Relaxed structures from a DFT study of SiFI3 adsorbed on Si-terminated IrSi(011) (axes b < a < c)

They can include metastable forms and reference structures, such as a clean host or a free molecule. Learned potentials proposed many of the starting structures, and made any amorphous part.

A slab (FI3Ir48Si49), relaxed in rev-vdW-DF2 with the first 48 atoms held:
101
Lattice="13.176 0 0 -5.5698 11.9409 0 0 0 25" pbc="T T F"
Si 6.923 2.416 6
Si -0.296 2.818 6
Si 2.237 5.401 6
Si 8.194 5.803 6
Si -2.449 8.386 6
Si 3.507 8.788 6
Si 6.04 11.371 6
Si -1.179 11.774 6
Ir 0.398 0.6 6.788
Ir 4.62 2.107 6.788
Ir 8.888 3.585 6.788
Ir -0.066 5.092 6.788
Ir 4.201 6.571 6.788
Ir 8.423 8.078 6.788
Ir -0.485 9.556 6.788
Ir 3.737 11.063 6.788
Ir 6.696 0.194 7.05
Ir 10.963 1.672 7.05
Ir 2.009 3.179 7.05
Ir 6.277 4.657 7.05
Ir -2.677 6.164 7.05
Ir 1.59 7.643 7.05
Ir 5.812 9.15 7.05
Ir -3.096 10.628 7.05
Si 2.703 0.961 7.837
Si 8.66 1.364 7.837
Si 11.193 3.947 7.837
Si 3.973 4.349 7.837
Si 6.506 6.932 7.837
Si -0.713 7.334 7.837
Si 1.82 9.917 7.837
Si 7.777 10.319 7.837
Si 12.434 0.724 8.916
Si 5.215 1.126 8.916
Si 7.747 3.709 8.916
Si 0.528 4.111 8.916
Si 3.061 6.694 8.916
Si 9.018 7.096 8.916
Si -1.625 9.68 8.916
Si 4.331 10.082 8.916
Ir 10.131 0.415 9.704
Ir 1.222 1.894 9.704
Ir 5.444 3.401 9.704
Ir 9.712 4.879 9.704
Ir 0.758 6.386 9.704
Ir 5.025 7.864 9.704
Ir -3.929 9.371 9.704
Ir 0.339 10.849 9.704
Ir 7.526 1.504 9.909
Ir -1.382 2.975 9.902
Ir 2.844 4.494 9.912
Ir -1.846 7.479 9.908
Ir 2.425 8.946 9.912
Ir 6.641 10.466 9.913
Ir -2.256 11.937 9.914
Ir 7.117 5.972 9.953
Si 3.501 2.276 10.738
Si -1.182 5.263 10.736
Si 7.311 8.266 10.739
Si 2.628 11.23 10.745
Si -4.548 11.608 10.746
Si 9.475 2.665 10.777
Si 4.81 5.652 10.755
Si 0.134 8.622 10.752
Si 6.152 2.491 11.84
Si 0.1 2.142 11.868
Si 8.654 5.125 11.886
Si 1.468 5.505 11.885
Si 3.919 8.134 11.881
Si -3.212 8.489 11.885
Si -0.759 11.107 11.887
Si 5.235 11.483 11.899
Ir 10.962 1.886 12.539
Ir 6.866 0.3 12.584
Ir 2.144 3.276 12.583
Ir 6.337 4.837 12.585
Ir -2.509 6.27 12.588
Ir 1.629 7.83 12.612
Ir 5.97 9.269 12.591
Ir -3.069 10.828 12.605
Ir 4.203 1.363 12.791
Ir -0.486 4.329 12.776
Ir 3.712 5.872 12.833
Ir 8.009 7.326 12.778
Ir -0.979 8.869 12.817
Ir 3.321 10.32 12.796
Ir 7.482 11.848 12.798
Ir 8.387 2.898 12.943
Si 1.855 1.07 13.417
Si 4.373 3.637 13.394
Si -0.265 6.616 13.407
Si 5.664 7.077 13.418
Si 8.228 9.607 13.404
Si 0.994 10.033 13.433
Si 9.121 0.663 13.545
Si 10.412 4.049 13.559
I 6.851 3.759 15.143
I 9.626 0.186 16.125
I 10.874 4.161 16.205
Si 9.035 2.53 17.492
F 9.992 2.202 18.769

A slab (FI3Ir48Si49), relaxed in rev-vdW-DF2 with the first 48 atoms held:
101
Lattice="13.176 0 0 -5.5698 11.9409 0 0 0 25" pbc="T T F"
Si 6.923 2.416 6
Si -0.296 2.818 6
Si 2.237 5.401 6
Si 8.194 5.803 6
Si -2.449 8.386 6
Si 3.507 8.788 6
Si 6.04 11.371 6
Si -1.179 11.774 6
Ir 0.398 0.6 6.788
Ir 4.62 2.107 6.788
Ir 8.888 3.585 6.788
Ir -0.066 5.092 6.788
Ir 4.201 6.571 6.788
Ir 8.423 8.078 6.788
Ir -0.485 9.556 6.788
Ir 3.737 11.063 6.788
Ir 6.696 0.194 7.05
Ir 10.963 1.672 7.05
Ir 2.009 3.179 7.05
Ir 6.277 4.657 7.05
Ir -2.677 6.164 7.05
Ir 1.59 7.643 7.05
Ir 5.812 9.15 7.05
Ir -3.096 10.628 7.05
Si 2.703 0.961 7.837
Si 8.66 1.364 7.837
Si 11.193 3.947 7.837
Si 3.973 4.349 7.837
Si 6.506 6.932 7.837
Si -0.713 7.334 7.837
Si 1.82 9.917 7.837
Si 7.777 10.319 7.837
Si 12.434 0.724 8.916
Si 5.215 1.126 8.916
Si 7.747 3.709 8.916
Si 0.528 4.111 8.916
Si 3.061 6.694 8.916
Si 9.018 7.096 8.916
Si -1.625 9.68 8.916
Si 4.331 10.082 8.916
Ir 10.131 0.415 9.704
Ir 1.222 1.894 9.704
Ir 5.444 3.401 9.704
Ir 9.712 4.879 9.704
Ir 0.758 6.386 9.704
Ir 5.025 7.864 9.704
Ir -3.929 9.371 9.704
Ir 0.339 10.849 9.704
Ir 7.526 1.505 9.916
Ir -1.374 2.982 9.912
Ir 2.835 4.487 9.91
Ir 7.111 5.96 9.898
Ir -1.846 7.477 9.911
Ir 2.427 8.951 9.913
Ir 6.645 10.454 9.912
Ir -2.257 11.938 9.916
Si 9.507 2.657 10.743
Si -1.17 5.264 10.749
Si 4.815 5.643 10.729
Si -4.555 11.611 10.746
Si 3.512 2.276 10.755
Si 7.335 8.222 10.792
Si 0.135 8.626 10.752
Si 2.631 11.23 10.753
Si 0.131 2.177 11.882
Si 6.154 2.522 11.882
Si 8.612 5.176 11.868
Si 1.464 5.515 11.881
Si 3.93 8.148 11.881
Si -3.225 8.499 11.885
Si -0.754 11.13 11.885
Si 5.271 11.475 11.879
Ir 6.868 0.318 12.61
Ir 10.995 1.876 12.591
Ir 2.18 3.305 12.612
Ir 6.308 4.873 12.561
Ir -2.501 6.295 12.603
Ir 1.628 7.851 12.607
Ir 5.991 9.273 12.606
Ir -3.063 10.836 12.6
Ir 4.22 1.378 12.825
Ir 8.389 2.918 12.806
Ir -0.468 4.361 12.818
Ir 3.702 5.892 12.793
Ir -0.982 8.885 12.815
Ir 3.334 10.328 12.823
Ir 7.505 11.876 12.812
Ir 8.027 7.348 12.926
Si 9.12 0.676 13.42
Si 1.88 1.09 13.414
Si 4.434 3.666 13.417
Si 10.377 4.065 13.388
Si -0.25 6.647 13.427
Si 5.665 7.06 13.416
Si 8.225 9.662 13.43
Si 0.997 10.043 13.423
I 8.842 6.359 15.682
I 4.98 7.296 16.474
I 6.219 3.439 16.689
Si 6.849 5.775 17.056
F 7.15 5.984 18.616

A slab (FI3Ir48Si49), relaxed in rev-vdW-DF2 with the first 48 atoms held:
101
Lattice="13.176 0 0 -5.5698 11.9409 0 0 0 25" pbc="T T F"
Si 6.923 2.416 6
Si -0.296 2.818 6
Si 2.237 5.401 6
Si 8.194 5.803 6
Si -2.449 8.386 6
Si 3.507 8.788 6
Si 6.04 11.371 6
Si -1.179 11.774 6
Ir 0.398 0.6 6.788
Ir 4.62 2.107 6.788
Ir 8.888 3.585 6.788
Ir -0.066 5.092 6.788
Ir 4.201 6.571 6.788
Ir 8.423 8.078 6.788
Ir -0.485 9.556 6.788
Ir 3.737 11.063 6.788
Ir 6.696 0.194 7.05
Ir 10.963 1.672 7.05
Ir 2.009 3.179 7.05
Ir 6.277 4.657 7.05
Ir -2.677 6.164 7.05
Ir 1.59 7.643 7.05
Ir 5.812 9.15 7.05
Ir -3.096 10.628 7.05
Si 2.703 0.961 7.837
Si 8.66 1.364 7.837
Si 11.193 3.947 7.837
Si 3.973 4.349 7.837
Si 6.506 6.932 7.837
Si -0.713 7.334 7.837
Si 1.82 9.917 7.837
Si 7.777 10.319 7.837
Si 12.434 0.724 8.916
Si 5.215 1.126 8.916
Si 7.747 3.709 8.916
Si 0.528 4.111 8.916
Si 3.061 6.694 8.916
Si 9.018 7.096 8.916
Si -1.625 9.68 8.916
Si 4.331 10.082 8.916
Ir 10.131 0.415 9.704
Ir 1.222 1.894 9.704
Ir 5.444 3.401 9.704
Ir 9.712 4.879 9.704
Ir 0.758 6.386 9.704
Ir 5.025 7.864 9.704
Ir -3.929 9.371 9.704
Ir 0.339 10.849 9.704
Ir 7.527 1.509 9.908
Ir -1.378 2.976 9.912
Ir 2.838 4.496 9.913
Ir 7.117 5.967 9.915
Ir -1.847 7.475 9.909
Ir 2.422 8.946 9.902
Ir 6.647 10.464 9.912
Ir 3.314 0.003 9.954
Si 3.507 2.296 10.741
Si -1.175 5.26 10.746
Si 4.825 5.638 10.748
Si 7.305 8.247 10.74
Si 2.621 11.234 10.737
Si 9.508 2.652 10.753
Si 0.103 8.636 10.778
Si -4.562 11.622 10.756
Si -3.219 8.465 11.841
Si 0.118 2.168 11.881
Si 6.163 2.522 11.885
Si 8.616 5.14 11.888
Si 1.434 5.516 11.899
Si 3.906 8.116 11.868
Si -0.717 11.099 11.886
Si 5.273 11.479 11.885
Ir 1.592 7.86 12.542
Ir 6.866 0.303 12.59
Ir 11.004 1.864 12.613
Ir 2.169 3.302 12.594
Ir 6.307 4.861 12.608
Ir -2.504 6.274 12.585
Ir 5.949 9.25 12.586
Ir -3.033 10.812 12.587
Ir 4.208 1.36 12.78
Ir 8.396 2.902 12.819
Ir -0.48 4.353 12.798
Ir 3.681 5.881 12.8
Ir 8.009 7.337 12.793
Ir 3.319 10.303 12.778
Ir 7.517 11.846 12.834
Ir -0.984 8.872 12.944
Si 9.111 0.649 13.408
Si 1.863 1.11 13.419
Si 4.427 3.641 13.405
Si 10.369 4.066 13.434
Si 5.66 7.045 13.418
Si 8.179 9.611 13.395
Si -0.25 6.637 13.546
Si 1.041 10.023 13.559
I -2.518 9.733 15.145
I 0.257 6.161 16.125
I 1.503 10.138 16.206
Si -0.331 8.502 17.499
F 0.635 8.173 18.768

A slab (FI3Ir48Si49), relaxed in rev-vdW-DF2 with the first 48 atoms held:
101
Lattice="13.176 0 0 -5.5698 11.9409 0 0 0 25" pbc="T T F"
Si 6.923 2.416 6
Si -0.296 2.818 6
Si 2.237 5.401 6
Si 8.194 5.803 6
Si -2.449 8.386 6
Si 3.507 8.788 6
Si 6.04 11.371 6
Si -1.179 11.774 6
Ir 0.398 0.6 6.788
Ir 4.62 2.107 6.788
Ir 8.888 3.585 6.788
Ir -0.066 5.092 6.788
Ir 4.201 6.571 6.788
Ir 8.423 8.078 6.788
Ir -0.485 9.556 6.788
Ir 3.737 11.063 6.788
Ir 6.696 0.194 7.05
Ir 10.963 1.672 7.05
Ir 2.009 3.179 7.05
Ir 6.277 4.657 7.05
Ir -2.677 6.164 7.05
Ir 1.59 7.643 7.05
Ir 5.812 9.15 7.05
Ir -3.096 10.628 7.05
Si 2.703 0.961 7.837
Si 8.66 1.364 7.837
Si 11.193 3.947 7.837
Si 3.973 4.349 7.837
Si 6.506 6.932 7.837
Si -0.713 7.334 7.837
Si 1.82 9.917 7.837
Si 7.777 10.319 7.837
Si 12.434 0.724 8.916
Si 5.215 1.126 8.916
Si 7.747 3.709 8.916
Si 0.528 4.111 8.916
Si 3.061 6.694 8.916
Si 9.018 7.096 8.916
Si -1.625 9.68 8.916
Si 4.331 10.082 8.916
Ir 10.131 0.415 9.704
Ir 1.222 1.894 9.704
Ir 5.444 3.401 9.704
Ir 9.712 4.879 9.704
Ir 0.758 6.386 9.704
Ir 5.025 7.864 9.704
Ir -3.929 9.371 9.704
Ir 0.339 10.849 9.704
Ir 7.521 1.502 9.91
Ir -1.378 2.974 9.898
Ir 2.84 4.492 9.911
Ir 7.113 5.965 9.913
Ir -1.845 7.468 9.912
Ir 2.43 8.953 9.916
Ir 6.642 10.461 9.916
Ir -2.257 11.937 9.912
Si 3.516 2.278 10.748
Si 9.502 2.658 10.729
Si 0.132 8.625 10.746
Si -4.552 11.613 10.743
Si -1.155 5.237 10.791
Si 4.821 5.641 10.752
Si 7.318 8.245 10.753
Si 2.628 11.232 10.755
Si 0.122 2.19 11.868
Si 6.151 2.529 11.881
Si 8.616 5.162 11.881
Si 1.461 5.513 11.885
Si 3.932 8.144 11.885
Si -3.219 8.489 11.879
Si -0.753 11.132 11.882
Si 5.271 11.478 11.882
Ir 6.866 0.319 12.611
Ir 10.994 1.888 12.56
Ir 2.186 3.309 12.602
Ir 6.314 4.865 12.606
Ir -2.499 6.287 12.606
Ir 1.624 7.85 12.6
Ir 5.984 9.273 12.61
Ir -3.064 10.831 12.591
Ir 4.218 1.375 12.818
Ir 8.388 2.906 12.793
Ir 3.704 5.9 12.815
Ir 8.02 7.343 12.823
Ir -0.985 8.89 12.812
Ir 3.336 10.333 12.825
Ir 7.506 11.873 12.806
Ir -0.463 4.362 12.924
Si 9.121 0.681 13.417
Si 1.887 1.08 13.388
Si 4.436 3.661 13.427
Si 10.351 4.074 13.415
Si -0.265 6.676 13.43
Si 5.683 7.058 13.423
Si 8.236 9.631 13.42
Si 0.997 10.045 13.414
I 0.35 3.375 15.686
I 9.664 4.307 16.475
I 10.905 0.452 16.685
Si 11.534 2.788 17.057
F -1.345 2.994 18.618

A slab (FI3Ir48Si49), relaxed in rev-vdW-DF2 with the first 48 atoms held:
101
Lattice="13.176 0 0 -5.5698 11.9409 0 0 0 25" pbc="T T F"
Si 6.923 2.416 6
Si -0.296 2.818 6
Si 2.237 5.401 6
Si 8.194 5.803 6
Si -2.449 8.386 6
Si 3.507 8.788 6
Si 6.04 11.371 6
Si -1.179 11.774 6
Ir 0.398 0.6 6.788
Ir 4.62 2.107 6.788
Ir 8.888 3.585 6.788
Ir -0.066 5.092 6.788
Ir 4.201 6.571 6.788
Ir 8.423 8.078 6.788
Ir -0.485 9.556 6.788
Ir 3.737 11.063 6.788
Ir 6.696 0.194 7.05
Ir 10.963 1.672 7.05
Ir 2.009 3.179 7.05
Ir 6.277 4.657 7.05
Ir -2.677 6.164 7.05
Ir 1.59 7.643 7.05
Ir 5.812 9.15 7.05
Ir -3.096 10.628 7.05
Si 2.703 0.961 7.837
Si 8.66 1.364 7.837
Si 11.193 3.947 7.837
Si 3.973 4.349 7.837
Si 6.506 6.932 7.837
Si -0.713 7.334 7.837
Si 1.82 9.917 7.837
Si 7.777 10.319 7.837
Si 12.434 0.724 8.916
Si 5.215 1.126 8.916
Si 7.747 3.709 8.916
Si 0.528 4.111 8.916
Si 3.061 6.694 8.916
Si 9.018 7.096 8.916
Si -1.625 9.68 8.916
Si 4.331 10.082 8.916
Ir 10.131 0.415 9.704
Ir 1.222 1.894 9.704
Ir 5.444 3.401 9.704
Ir 9.712 4.879 9.704
Ir 0.758 6.386 9.704
Ir 5.025 7.864 9.704
Ir -3.929 9.371 9.704
Ir 0.339 10.849 9.704
Ir 7.527 1.505 9.913
Ir -1.376 2.979 9.916
Ir 2.837 4.486 9.898
Ir 7.107 5.963 9.912
Ir -1.845 7.479 9.912
Ir 2.428 8.951 9.911
Ir 6.645 10.464 9.916
Ir -2.26 11.929 9.91
Si 3.52 2.272 10.73
Si -1.169 5.261 10.744
Si 7.32 8.243 10.747
Si 0.137 8.628 10.749
Si 9.507 2.654 10.754
Si 4.793 5.645 10.792
Si 2.632 11.232 10.752
Si -4.55 11.608 10.755
Si 0.126 2.167 11.882
Si 6.164 2.528 11.881
Si 8.613 5.15 11.879
Si 1.492 5.515 11.868
Si 3.938 8.133 11.885
Si -3.211 8.502 11.882
Si -0.749 11.122 11.881
Si 5.277 11.485 11.885
Ir 6.868 0.316 12.606
Ir 11.002 1.881 12.611
Ir 2.192 3.3 12.561
Ir 6.313 4.872 12.607
Ir -2.506 6.28 12.591
Ir 1.634 7.859 12.602
Ir 5.987 9.268 12.6
Ir -3.054 10.837 12.612
Ir 4.216 1.369 12.793
Ir 8.393 2.91 12.823
Ir -0.46 4.359 12.807
Ir 8.032 7.345 12.812
Ir -0.978 8.883 12.818
Ir 3.34 10.329 12.815
Ir 7.513 11.87 12.825
Ir 3.708 5.903 12.925
Si 9.122 0.672 13.423
Si 1.89 1.091 13.417
Si 4.445 3.641 13.416
Si 10.375 4.074 13.42
Si -0.26 6.646 13.388
Si 5.721 7.061 13.43
Si 8.241 9.628 13.414
Si 1.002 10.047 13.427
I 2.467 6.23 15.683
I 4.936 3.12 16.481
I 0.913 2.624 16.674
Si 2.768 4.175 17.056
F 2.822 4.53 18.617
